Relaxed structures from a DFT study of an O vacancy near the interface of SiO2 on Si(001) (model 2)

They can include metastable forms and reference structures, such as a clean host or a free molecule. Learned potentials proposed many of the starting structures, and made any amorphous part.

A reaction's end (FH7O83Si167), relaxed in r2SCAN:
258
Lattice="12.1738 0 0 0 12.1738 0 0.0833 -0.0539 29.9199" pbc="T T T"
H 12.111 8.193 0.059
Si 9.058 6.964 0.219
Si 7.015 10.759 0.541
Si 4.084 5.254 0.681
O 7.84 7.95 0.666
Si 0.927 0.419 0.813
O 8.589 5.593 0.94
H 3.514 1.239 1.13
Si 10.043 3.021 1.091
O 3.835 6.806 1.064
Si 11.154 7.769 1.097
O 2.034 11.433 1.145
Si 4.899 1.768 1.228
Si 0.006 4.108 1.227
Si 10.899 11.656 1.255
Si 7.303 8.857 1.943
O 2.972 9.112 1.889
Si 6.137 0.063 2.217
Si 8.72 4.603 2.239
Si 1.121 2.345 2.297
Si 4.722 3.767 2.379
Si 3.523 7.662 2.42
Si 9.909 1.161 2.479
Si 12.041 6.081 2.468
Si 10.981 9.67 2.466
Si 2.501 10.577 2.458
Si 6.725 4.286 3.539
Si 5.573 8.012 3.506
Si 7.919 0.674 3.636
Si 9.019 9.204 3.622
Si 4.341 11.508 3.617
Si 2.941 3.015 3.684
Si 1.78 6.69 3.711
Si 10.26 5.472 3.826
Si 0.623 10.238 3.83
Si 11.634 1.824 3.874
Si 6.117 6.141 4.899
Si 3.665 1.175 4.978
Si 7.298 2.491 4.991
Si 9.626 7.366 5.046
Si 4.925 9.726 5.017
Si 8.48 11.009 5.02
Si 2.378 4.851 5.053
Si 0.035 12.12 5.131
Si 10.962 3.668 5.158
Si 1.206 8.447 5.172
Si 5.476 1.844 6.349
Si 4.278 5.494 6.308
Si 1.882 0.577 6.42
Si 9.102 3.049 6.426
Si 7.844 6.722 6.407
Si 11.486 7.906 6.436
Si 3.088 9.111 6.404
Si 6.691 10.375 6.404
Si 10.322 11.556 6.406
Si 0.605 4.285 6.487
Si 6.083 0.028 7.738
Si 4.871 3.674 7.714
Si 3.667 7.289 7.742
Si 9.727 1.21 7.765
Si 1.239 2.413 7.771
Si 8.492 4.89 7.763
Si 12.131 6.106 7.816
Si 7.27 8.551 7.77
Si 10.924 9.747 7.787
Si 2.471 10.936 7.779
Si 7.907 0.598 9.112
Si 11.574 1.794 9.12
Si 3.057 3.053 9.113
Si 6.678 4.264 9.119
Si 1.822 6.734 9.117
Si 5.452 7.938 9.125
Si 9.096 9.144 9.134
Si 0.609 10.352 9.119
Si 4.281 11.594 9.123
Si 10.308 5.481 9.154
Si 2.433 4.892 10.447
Si 3.65 1.223 10.499
Si 7.271 2.403 10.462
Si 10.934 3.618 10.461
Si 6.091 6.119 10.46
Si 9.719 7.338 10.491
Si 1.218 8.553 10.506
Si 4.867 9.778 10.487
Si 8.518 10.972 10.506
Si 12.184 12.153 10.518
Si 9.103 2.973 11.8
Si 0.595 4.272 11.78
Si 4.269 5.503 11.798
Si 7.896 6.75 11.84
Si 1.842 0.589 11.888
Si 5.466 1.813 11.871
Si 11.539 7.961 11.856
Si 3.04 9.215 11.857
Si 6.685 10.387 11.853
Si 10.357 11.533 11.89
Si 1.231 2.474 13.147
Si 8.476 4.835 13.063
Si 12.12 6.088 13.124
Si 3.701 7.362 13.112
Si 9.703 1.175 13.225
Si 4.885 3.688 13.172
Si 7.359 8.614 13.221
Si 10.983 9.743 13.335
Si 6.007 12.147 13.27
Si 2.419 10.959 13.354
Si 1.818 6.777 14.341
Si 10.247 5.42 14.425
Si 11.582 1.864 14.479
Si 3.065 3.081 14.502
Si 6.732 4.276 14.518
Si 5.521 7.973 14.499
Si 7.851 0.527 14.588
Si 9.15 9.161 14.713
Si 0.601 10.366 14.789
Si 4.238 11.528 14.768
Si 2.512 5.032 15.679
Si 7.367 2.443 15.844
Si 10.949 3.672 15.835
Si 6.368 6.214 15.8
Si 9.429 7.087 15.857
Si 12.144 0.191 16.011
Si 3.627 1.328 15.973
Si 1.169 8.341 15.973
Si 4.859 9.58 16.104
Si 8.487 10.986 16.131
O 7.887 6.651 16.424
Si 0.498 4.842 16.931
Si 4.232 6.057 17.001
Si 11.599 7.049 17.063
Si 10.091 0.272 17.21
Si 5.536 1.981 17.209
Si 9.31 2.569 17.188
Si 1.705 1.142 17.341
Si 3.222 8.235 17.289
Si 6.765 9.946 17.511
O 5.237 3.304 18.103
O 6.012 0.839 18.261
H 2.081 0.152 18.377
Si 1.349 3.302 18.467
O 11.51 7.639 18.588
O 8.974 3.173 18.686
Si 4.256 4.452 18.681
O 10.338 9.998 18.824
O 3.012 8.538 18.897
O 2.81 3.78 19.023
Si 6.015 11.572 18.987
O 8.946 7.864 19.295
Si 7.384 8.378 19.299
Si 10.586 11.536 19.285
F 10.621 5.195 19.446
Si 10.435 8.501 19.417
H 11.403 4.678 19.48
O 6.356 7.109 19.466
O 4.528 11.303 19.586
O 0.354 3.28 19.78
O 12.123 11.73 19.808
O 4.913 4.957 20.069
Si 8.868 3.059 20.296
O 7.023 11.597 20.254
Si 2.986 8.318 20.505
H 7.214 9.168 20.537
O 9.629 11.909 20.545
Si 5.457 6.373 20.619
O 7.933 1.797 20.665
O 2.39 0.008 20.788
O 11.065 8.669 20.891
Si 8.165 0.242 21.035
O 10.303 2.706 20.952
O 8.232 4.366 21.008
O 4.162 7.293 20.963
O 1.508 7.848 20.965
Si 3.699 11.242 20.967
Si 0.812 12.132 21.124
Si 11.881 2.803 21.197
O 3.255 9.721 21.245
O 0.336 1.403 21.65
Si 0.069 7.914 21.709
O 11.713 6.4 21.846
O 6.373 5.998 21.908
O 4.605 11.713 22.212
Si 7.34 4.752 22.313
O 0.627 11.056 22.288
O 12.175 3.863 22.354
H 8.053 0.017 22.477
O 6.517 3.429 22.769
Si 11.979 5.32 22.998
O 0.146 8.675 23.144
Si 12.218 10.244 23.538
O 8.251 5.189 23.586
O 1.156 5.777 23.731
Si 4.608 -0.006 23.76
O 4.955 1.563 23.776
O 10.697 10.751 23.776
Si 6.097 2.635 24.114
O 10.803 5.367 24.087
O 3.143 11.891 24.39
Si 9.419 4.791 24.64
O 5.71 11.385 24.629
O 9.577 3.178 24.742
O 7.346 1.854 24.806
O 8.206 10.634 24.784
O 0.948 10.52 24.86
O 3.242 5.202 25.025
O 5.616 6.334 24.971
O 6.324 8.867 24.962
Si 9.725 11.096 25.024
O 5.489 3.719 25.138
O 9.669 0.538 25.232
Si 1.659 5.396 25.203
Si 8.842 1.918 25.438
Si 6.726 10.381 25.357
Si 4.745 5.085 25.523
Si 2.378 10.98 25.477
O 0.971 3.974 25.618
Si 6.037 7.593 25.895
O 3.287 9.702 25.876
O 9.164 5.447 26.098
O 1.29 6.616 26.208
O 10.316 10.183 26.218
O 2.905 2.455 26.581
O 0.441 1.555 26.82
Si 1.367 2.909 26.781
O 7.356 7.247 26.76
O 4.831 7.906 26.924
O 2.15 11.766 26.869
O 8.753 2.234 27.019
O 6.666 10.537 26.987
O 4.721 5.169 27.139
H 3.615 2.653 27.201
Si 8.258 6.024 27.303
Si 3.712 9.001 27.282
O 12.008 8.497 27.494
Si 1.085 7.431 27.595
Si 11.126 9.874 27.57
Si 0.903 0.23 27.668
O 7.293 4.811 27.801
O 2.412 8.305 27.941
O 12.013 11.203 27.855
O 5.411 2.922 28.099
O 1.119 3.693 28.156
Si 5.755 4.513 28.178
O 5.49 0.298 28.266
O 4.403 10.06 28.31
Si 5.82 10.87 28.358
O 9.278 0.16 28.492
Si 8.863 1.727 28.534
O 9.148 6.596 28.534
O 0.907 6.282 28.741
O 9.996 9.793 28.756
Si 5.849 1.674 29.05
O 1.275 0.745 29.163
O 7.444 1.819 29.298
Si 1.294 4.79 29.307
O 9.86 2.66 29.399
O 5.475 5.134 29.634
Si 9.383 11.1 29.579
O 2.866 4.72 29.758

A reaction's end (FH7O83Si167), relaxed in r2SCAN:
258
Lattice="12.1738 0 0 0 12.1738 0 0.0833 -0.0539 29.9199" pbc="T T T"
H 12.114 8.194 0.06
Si 9.059 6.956 0.205
Si 7.02 10.755 0.545
Si 4.093 5.252 0.668
O 7.843 7.942 0.657
Si 0.924 0.418 0.818
O 8.594 5.583 0.926
H 3.516 1.238 1.118
Si 10.05 3.017 1.095
O 3.841 6.803 1.057
Si 11.153 7.764 1.092
O 2.033 11.43 1.141
Si 4.901 1.766 1.221
Si 0.012 4.104 1.227
Si 10.899 11.653 1.259
Si 7.306 8.846 1.939
O 2.972 9.107 1.885
Si 6.136 0.061 2.216
Si 8.722 4.601 2.232
Si 1.122 2.341 2.302
Si 4.725 3.765 2.372
Si 3.525 7.656 2.414
Si 9.909 1.158 2.484
Si 12.042 6.077 2.466
Si 10.98 9.664 2.466
Si 2.5 10.572 2.454
Si 6.726 4.282 3.536
Si 5.574 8.005 3.504
Si 7.918 0.67 3.638
Si 9.018 9.196 3.621
Si 4.34 11.504 3.615
Si 2.945 3.013 3.683
Si 1.782 6.685 3.708
Si 10.259 5.468 3.823
Si 0.622 10.232 3.828
Si 11.634 1.82 3.879
Si 6.115 6.134 4.899
Si 3.665 1.17 4.979
Si 7.296 2.486 4.992
Si 9.624 7.359 5.047
Si 4.925 9.72 5.014
Si 8.478 11.001 5.019
Si 2.377 4.846 5.054
Si 0.035 12.114 5.133
Si 10.958 3.664 5.161
Si 1.206 8.44 5.17
Si 4.275 5.487 6.311
Si 1.882 0.571 6.422
Si 5.474 1.837 6.353
Si 9.098 3.042 6.429
Si 7.841 6.713 6.407
Si 11.486 7.898 6.436
Si 3.088 9.104 6.404
Si 6.689 10.367 6.404
Si 10.32 11.548 6.408
Si 0.603 4.279 6.49
Si 6.081 0.018 7.741
Si 4.866 3.665 7.719
Si 3.664 7.282 7.745
Si 9.723 1.202 7.768
Si 1.236 2.405 7.775
Si 8.484 4.882 7.767
Si 12.128 6.099 7.82
Si 7.265 8.541 7.771
Si 10.923 9.738 7.787
Si 2.471 10.928 7.78
Si 7.904 0.59 9.116
Si 11.571 1.785 9.125
Si 3.053 3.043 9.121
Si 6.67 4.259 9.127
Si 1.819 6.726 9.123
Si 5.447 7.93 9.132
Si 9.092 9.132 9.131
Si 0.608 10.342 9.12
Si 4.281 11.581 9.129
Si 10.303 5.47 9.155
Si 3.649 1.208 10.504
Si 7.263 2.395 10.466
Si 10.931 3.609 10.465
Si 2.43 4.885 10.455
Si 6.079 6.112 10.473
Si 9.71 7.325 10.491
Si 1.214 8.546 10.513
Si 4.862 9.766 10.5
Si 8.514 10.957 10.504
Si 12.181 12.14 10.521
Si 9.096 2.963 11.802
Si 0.592 4.262 11.786
Si 4.258 5.497 11.818
Si 7.889 6.74 11.847
Si 1.841 0.568 11.892
Si 5.461 1.805 11.88
Si 11.529 7.947 11.854
Si 3.034 9.202 11.874
Si 6.687 10.376 11.859
Si 10.353 11.511 11.888
Si 1.239 2.457 13.141
Si 8.467 4.824 13.069
Si 12.113 6.082 13.127
Si 3.679 7.351 13.144
Si 9.699 1.155 13.213
Si 4.877 3.678 13.187
Si 7.353 8.603 13.233
Si 10.97 9.719 13.338
Si 6.011 12.138 13.274
Si 2.411 10.942 13.374
Si 10.243 5.41 14.424
Si 1.789 6.767 14.379
Si 11.587 1.827 14.45
Si 3.054 3.075 14.518
Si 6.728 4.264 14.529
Si 5.514 7.965 14.513
Si 7.857 0.518 14.594
Si 9.141 9.141 14.733
Si 0.581 10.321 14.8
Si 4.243 11.528 14.772
Si 2.477 5.016 15.707
Si 10.973 3.641 15.787
Si 6.35 6.201 15.813
Si 7.387 2.435 15.856
Si 9.418 7.062 15.878
Si 12.133 0.152 15.984
Si 3.642 1.326 15.982
Si 1.125 8.307 16.04
Si 4.84 9.578 16.111
Si 8.479 10.979 16.148
O 7.873 6.632 16.441
Si 0.478 4.753 16.984
Si 4.209 6.048 17.009
Si 11.562 6.954 17.133
Si 10.094 0.271 17.211
Si 5.556 2.008 17.223
Si 9.354 2.596 17.17
Si 1.709 1.051 17.303
Si 3.21 8.231 17.309
Si 6.729 9.97 17.534
O 5.37 3.377 18.087
H 2.079 0.03 18.315
O 5.98 0.866 18.296
Si 1.383 3.163 18.455
O 9.147 3.338 18.645
Si 4.261 4.42 18.659
O 11.38 7.426 18.706
O 10.495 9.939 18.758
O 2.91 3.552 18.889
O 3.034 8.582 18.92
Si 5.977 11.6 19.016
Si 7.299 8.411 19.337
Si 10.624 11.491 19.252
F 1.722 5.89 19.408
O 8.88 7.964 19.389
Si 10.412 8.484 19.448
O 6.322 7.095 19.475
O 4.487 11.336 19.612
O 0.522 2.981 19.815
O 12.129 11.755 19.83
H 1.4 6.557 20.002
O 4.814 4.968 20.08
Si 8.939 3.108 20.236
O 6.977 11.632 20.294
O 8.05 1.789 20.468
Si 3.004 8.371 20.522
O 9.606 11.783 20.488
Si 5.412 6.363 20.625
H 7.048 9.18 20.575
O 2.36 0.074 20.85
O 11.043 8.691 20.924
Si 8.196 0.259 20.97
O 10.354 2.835 20.954
O 8.229 4.373 20.961
O 4.157 7.336 21.006
O 1.489 7.879 20.957
Si 3.664 11.295 20.996
Si 0.777 -0.034 21.177
Si 11.937 2.772 21.209
O 3.211 9.77 21.275
Si 12.215 7.938 21.741
O 0.203 1.336 21.799
O 11.738 6.399 21.81
O 6.341 5.954 21.897
O 4.595 11.735 22.232
O 0.127 3.877 22.312
Si 7.339 4.726 22.28
O 0.637 10.987 22.277
H 8.119 0.164 22.429
O 6.562 3.372 22.731
Si 12.012 5.309 22.966
O 0.13 8.656 23.188
O 8.246 5.174 23.553
Si 12.218 10.239 23.56
O 1.148 5.818 23.738
Si 4.603 0.01 23.78
O 4.947 1.579 23.796
O 10.702 10.759 23.784
O 10.801 5.328 24.015
Si 6.113 2.634 24.103
O 3.139 11.901 24.409
Si 9.419 4.782 24.606
O 5.709 11.404 24.645
O 9.572 3.172 24.734
O 7.345 1.849 24.82
O 8.205 10.644 24.778
O 0.951 10.522 24.875
O 3.244 5.205 25.004
O 5.605 6.364 24.956
O 6.318 8.886 24.959
Si 9.725 11.099 25.03
O 5.519 3.757 25.089
O 9.674 0.538 25.245
Si 1.663 5.41 25.2
Si 8.843 1.917 25.445
Si 6.728 10.395 25.361
Si 4.75 5.101 25.498
Si 2.381 10.986 25.495
O 0.973 3.987 25.607
Si 6.039 7.609 25.889
O 3.29 9.706 25.887
O 9.175 5.461 26.059
O 1.308 6.623 26.216
O 10.312 10.174 26.217
O 2.909 2.469 26.567
O 7.368 7.253 26.736
O 0.447 1.563 26.814
Si 1.371 2.92 26.77
O 4.844 7.914 26.933
O 2.152 11.77 26.886
O 8.763 2.241 27.023
O 6.678 10.538 26.991
O 4.727 5.167 27.115
H 3.617 2.66 27.191
Si 8.268 6.027 27.275
Si 3.722 9.006 27.293
O 12.019 8.505 27.496
Si 1.095 7.437 27.604
Si 11.128 9.877 27.571
Si 0.899 0.24 27.671
O 7.299 4.815 27.768
O 12.005 11.215 27.846
O 2.422 8.309 27.954
O 5.421 2.923 28.083
O 1.121 3.704 28.145
Si 5.763 4.515 28.156
O 5.505 0.302 28.263
O 4.413 10.068 28.316
Si 5.832 10.874 28.363
O 9.273 0.159 28.493
Si 8.869 1.729 28.537
O 9.151 6.591 28.517
O 0.912 6.286 28.746
O 10 9.794 28.757
Si 5.856 1.681 29.045
O 1.263 0.754 29.167
O 7.45 1.832 29.3
Si 1.299 4.791 29.306
O 9.872 2.654 29.402
O 5.48 5.135 29.613
Si 9.385 11.1 29.582
O 2.873 4.717 29.748

A reaction's end (FH7O83Si167), relaxed in r2SCAN:
258
Lattice="12.1738 0 0 0 12.1738 0 0.0833 -0.0539 29.9199" pbc="T T T"
H 12.116 8.192 0.055
Si 9.061 6.963 0.199
Si 7.018 10.761 0.537
Si 4.093 5.254 0.66
O 7.842 7.945 0.654
Si 0.923 0.42 0.81
O 8.597 5.586 0.915
H 3.518 1.246 1.096
Si 10.053 3.021 1.094
O 3.829 6.803 1.05
Si 11.154 7.769 1.087
O 2.031 11.433 1.139
Si 4.903 1.773 1.211
Si 0.015 4.112 1.223
Si 10.897 11.657 1.252
Si 7.302 8.852 1.931
O 2.968 9.109 1.88
Si 6.134 0.066 2.208
Si 8.72 4.605 2.222
Si 1.12 2.344 2.295
Si 4.721 3.769 2.366
Si 3.52 7.658 2.408
Si 9.907 1.16 2.479
Si 12.039 6.082 2.463
Si 10.978 9.668 2.459
Si 2.498 10.574 2.45
Si 6.723 4.285 3.527
Si 5.57 8.008 3.495
Si 7.914 0.673 3.631
Si 9.015 9.2 3.613
Si 4.338 11.507 3.608
Si 2.942 3.015 3.676
Si 1.778 6.688 3.703
Si 10.254 5.471 3.816
Si 0.619 10.234 3.823
Si 11.632 1.822 3.872
Si 6.11 6.137 4.89
Si 3.66 1.172 4.97
Si 7.291 2.49 4.984
Si 2.373 4.848 5.046
Si 9.618 7.362 5.039
Si 4.92 9.722 5.007
Si 8.473 11.004 5.011
Si 0.031 12.116 5.125
Si 10.952 3.667 5.152
Si 1.202 8.442 5.165
Si 5.469 1.839 6.344
Si 4.271 5.49 6.303
Si 1.876 0.573 6.412
Si 9.091 3.046 6.421
Si 7.835 6.715 6.399
Si 11.479 7.899 6.428
Si 3.084 9.105 6.396
Si 6.684 10.368 6.398
Si 10.315 11.55 6.398
Si 0.597 4.281 6.48
Si 6.074 0.02 7.732
Si 4.861 3.668 7.709
Si 3.659 7.283 7.738
Si 9.717 1.204 7.756
Si 1.23 2.408 7.763
Si 8.477 4.885 7.761
Si 12.12 6.1 7.812
Si 7.257 8.541 7.764
Si 10.914 9.739 7.776
Si 2.462 10.929 7.769
Si 7.898 0.591 9.104
Si 11.565 1.788 9.111
Si 3.046 3.046 9.109
Si 6.662 4.261 9.12
Si 10.297 5.472 9.149
Si 1.811 6.727 9.114
Si 5.44 7.929 9.127
Si 9.086 9.131 9.121
Si 0.598 10.343 9.107
Si 4.27 11.58 9.116
Si 2.421 4.885 10.445
Si 3.644 1.211 10.487
Si 7.262 2.397 10.455
Si 10.924 3.609 10.458
Si 6.067 6.111 10.472
Si 9.701 7.326 10.486
Si 1.204 8.547 10.5
Si 4.845 9.766 10.49
Si 8.498 10.955 10.488
Si 12.172 12.144 10.504
Si 9.095 2.962 11.799
Si 0.585 4.262 11.779
Si 4.239 5.499 11.816
Si 7.879 6.745 11.842
Si 11.523 7.949 11.847
Si 6.668 10.383 11.844
Si 1.836 0.569 11.87
Si 5.463 1.793 11.86
Si 3.016 9.198 11.866
Si 10.338 11.516 11.862
Si 1.231 2.451 13.127
Si 8.468 4.828 13.063
Si 12.113 6.084 13.126
Si 3.659 7.353 13.149
Si 9.677 1.141 13.208
Si 4.88 3.665 13.157
Si 7.297 8.602 13.218
Si 10.954 9.732 13.312
Si 5.994 12.135 13.27
Si 2.422 10.958 13.355
Si 11.576 1.805 14.43
Si 10.247 5.425 14.428
Si 1.769 6.768 14.405
Si 3.068 3.035 14.488
Si 6.719 4.269 14.506
Si 5.462 8 14.531
Si 7.836 0.517 14.602
Si 9.093 9.194 14.677
Si 0.57 10.364 14.754
Si 4.258 11.467 14.778
Si 2.568 5.001 15.673
Si 7.372 2.456 15.848
Si 10.92 3.605 15.76
Si 6.312 6.203 15.774
Si 9.321 7.108 15.797
Si 12.121 0.159 15.999
Si 3.658 1.286 15.959
Si 1.126 8.393 16.015
Si 4.674 9.5 16.181
Si 8.427 10.971 16.168
O 7.828 6.65 16.407
Si 0.624 4.433 16.854
Si 4.274 5.986 17.04
Si 11.36 7.345 17.021
Si 10.07 0.265 17.221
Si 5.561 1.968 17.218
Si 9.327 2.583 17.186
H 12.048 5.818 17.228
Si 1.762 0.953 17.319
Si 6.65 9.903 17.5
Si 2.926 7.901 17.586
O 6.078 0.788 18.199
O 5.32 3.249 18.193
F 1.869 6.767 18.304
H 2.125 12.049 18.272
Si 1.429 3.035 18.524
O 11.209 7.579 18.618
O 9.148 3.332 18.659
Si 4.273 4.372 18.71
O 10.326 10.021 18.872
O 2.865 3.612 19.018
O 3.197 8.694 19.013
Si 6.003 11.558 18.989
Si 10.593 11.566 19.308
Si 7.185 8.413 19.363
O 6.275 7.05 19.485
O 8.774 8.018 19.543
Si 10.295 8.553 19.533
O 4.52 11.421 19.634
O 0.454 2.944 19.805
O 12.131 11.757 19.825
O 4.815 4.938 20.125
O 7.059 11.601 20.224
Si 8.916 3.115 20.253
O 7.97 1.833 20.48
Si 3.036 8.398 20.603
H 6.809 9.187 20.568
O 9.65 11.951 20.574
Si 5.39 6.344 20.669
O 2.362 0.046 20.853
O 11.042 8.677 20.948
Si 8.168 0.307 20.982
O 10.319 2.795 20.981
O 8.241 4.399 20.975
O 1.521 7.991 21.009
Si 3.708 11.32 21.02
O 4.139 7.296 21.078
Si 11.904 2.737 21.229
Si 0.783 12.112 21.183
O 3.348 9.787 21.362
Si 0.078 7.93 21.732
O 0.209 1.311 21.809
O 11.779 6.387 21.784
O 6.342 5.953 21.929
O 4.628 11.847 22.235
O 0.11 3.858 22.305
Si 7.349 4.734 22.3
O 0.632 10.947 22.266
H 8.02 0.195 22.435
O 6.577 3.373 22.747
Si 12.028 5.306 22.947
O 0.099 8.625 23.206
O 8.257 5.179 23.572
Si 12.213 10.208 23.558
O 1.171 5.789 23.725
Si 4.607 0.052 23.799
O 10.706 10.76 23.782
O 4.938 1.622 23.875
O 10.817 5.341 24
Si 6.134 2.655 24.131
O 3.138 11.905 24.399
Si 9.445 4.791 24.608
O 9.601 3.179 24.735
O 5.71 11.428 24.653
O 7.369 1.857 24.828
O 8.209 10.673 24.781
O 5.586 6.4 24.949
O 0.956 10.51 24.865
O 3.255 5.179 25.013
O 6.328 8.909 24.956
Si 9.736 11.107 25.029
O 5.577 3.799 25.116
O 9.699 0.547 25.248
Si 1.673 5.396 25.194
Si 8.87 1.927 25.446
Si 6.733 10.418 25.361
Si 4.764 5.123 25.505
Si 2.383 10.982 25.481
O 0.979 3.978 25.608
Si 6.049 7.632 25.884
O 3.303 9.709 25.876
O 9.204 5.464 26.064
O 1.317 6.616 26.205
O 10.315 10.175 26.216
O 2.908 2.457 26.596
O 7.385 7.257 26.712
O 0.446 1.558 26.812
Si 1.369 2.915 26.776
O 4.871 7.941 26.948
O 2.151 11.763 26.875
O 8.787 2.253 27.024
O 6.68 10.552 26.994
O 4.739 5.197 27.122
H 3.618 2.692 27.204
Si 8.284 6.037 27.267
Si 3.729 9.019 27.288
O 12.025 8.502 27.488
Si 1.104 7.436 27.589
Si 11.132 9.874 27.566
Si 0.902 0.235 27.665
O 7.312 4.832 27.77
O 12.009 11.21 27.848
O 2.43 8.31 27.938
O 5.43 2.943 28.079
O 1.103 3.702 28.147
Si 5.775 4.535 28.157
O 5.508 0.318 28.258
O 4.405 10.091 28.313
Si 5.828 10.89 28.359
O 9.274 0.161 28.488
Si 8.879 1.733 28.534
O 9.159 6.609 28.511
O 0.922 6.29 28.738
O 10.003 9.792 28.753
Si 5.864 1.698 29.037
O 1.268 0.751 29.161
O 7.458 1.843 29.293
Si 1.302 4.794 29.299
O 9.884 2.652 29.403
O 5.488 5.144 29.618
Si 9.386 11.1 29.574
O 2.88 4.713 29.732
